Relaxed surfaces of BCN2H3O2 (P21)

Miller indices refer to the conventional cell with roughly a = 4.9 Å, b = 8.6 Å, c = 3.6 Å, beta = 105.0°. A slab's termination, or an adsorbate's site, needn't be the most stable one. Unless it was free, the lattice is the bulk crystal's, which may come from another functional.

A (001) slab (8 B, 8 C, 24 H, 16 N and 16 O atoms), relaxed in r2SCAN+rVV10:
72
Lattice="4.9323 0 0 0 8.8116 0 0 0 25.2731" pbc="T T F"
O 3.841 5.667 6.547
H 2.878 5.893 6.457
O 1.399 5.642 6.848
B 3.858 4.432 7.091
C 1.394 4.444 7.18
N 0.206 3.787 7.366
N 2.579 3.762 7.362
H 0.283 2.83 7.699
H 1.797 7.23 7.733
H 4.485 7.216 7.698
H 2.525 2.826 7.762
N 1.87 8.187 8.074
N 4.432 8.169 8.06
C 0.681 0.024 8.273
B 3.152 0.017 8.335
O 0.678 1.215 8.653
O 3.176 1.276 8.838
H 4.151 1.484 8.926
H 1.903 5.92 9.809
O 2.878 5.707 9.886
O 0.44 5.642 10.075
C 0.437 4.442 10.42
B 2.899 4.442 10.365
N 1.618 3.766 10.602
N 4.18 3.788 10.611
H 1.561 2.8 10.925
H 4.25 2.831 10.952
H 0.654 7.234 11.066
H 3.344 7.202 11.096
N 0.724 8.192 11.405
N 3.287 8.17 11.413
B 2.005 0.034 11.649
C 4.468 0.034 11.598
O 4.465 1.233 11.95
O 2.029 1.301 12.124
H 3.005 1.512 12.199
O 1.777 5.707 13.149
H 0.801 5.918 13.074
O 4.274 5.638 13.324
B 1.8 4.44 13.624
C 4.27 4.439 13.675
N 0.519 3.765 13.861
N 3.082 3.787 13.868
H 0.462 2.797 14.177
H 3.152 2.829 14.207
H 2.245 7.206 14.348
H 4.488 7.237 14.321
N 2.188 8.172 14.671
N 4.558 8.194 14.662
B 0.906 0.036 14.908
C 3.369 0.037 14.853
O 3.365 1.236 15.198
O 0.928 1.301 15.388
H 1.903 1.514 15.464
H 4.587 5.89 16.347
O 0.63 5.682 16.435
O 3.128 5.621 16.62
B 0.654 4.423 16.938
C 3.124 4.429 17
N 1.936 3.781 17.199
N 4.306 3.763 17.213
H 2.009 2.824 17.54
H 1.281 7.232 17.511
H 4.253 2.81 17.575
H 3.523 7.236 17.574
N 1.227 8.168 17.912
N 3.6 8.193 17.907
C 2.412 0.039 18.093
B 4.88 0.026 18.182
O 2.407 1.236 18.425
O 4.897 1.261 18.726
H 0.928 1.487 18.816
